Relaxed structures: Cu9Ga4 with Pt on 4 of 36 Cu sites

The cell and atoms relaxed within their starting symmetry. The learned potential PET-MAD chose the sites of any additives.

The crystal (Cu32Ga16Pt4), relaxed in r2SCAN:
{"group": "R3m", "cell": {"a": 12.391, "c": 15.009}, "sites": [["Cu", "3a", 0, 0, 0.3254], ["Cu", "3a", 0, 0, 0.6059], ["Cu", "9b", 0.0956, 0.5478, 0.5538], ["Cu", "9b", 0.0979, 0.1959, 0.2214], ["Cu", "9b", 0.0995, 0.5497, 0.7209], ["Cu", "9b", 0.1001, 0.5501, 0.0479], ["Cu", "9b", 0.1005, 0.5502, 0.2265], ["Cu", "9b", 0.1382, 0.0691, 0.465], ["Cu", "9b", 0.2143, 0.4286, 0.4588], ["Cu", "9b", 0.2157, 0.4314, 0.2837], ["Cu", "18c", 0.018, 0.3355, 0.6591], ["Ga", "3a", 0, 0, 0.1255], ["Ga", "9b", 0.093, 0.1861, 0.7198], ["Ga", "9b", 0.1782, 0.0891, 0.9534], ["Ga", "9b", 0.2204, 0.4407, 0.9693], ["Ga", "18c", 0.0388, 0.3492, 0.1571], ["Pt", "3a", 0, 0, 0.834], ["Pt", "9b", 0.2148, 0.4295, 0.7835]]}
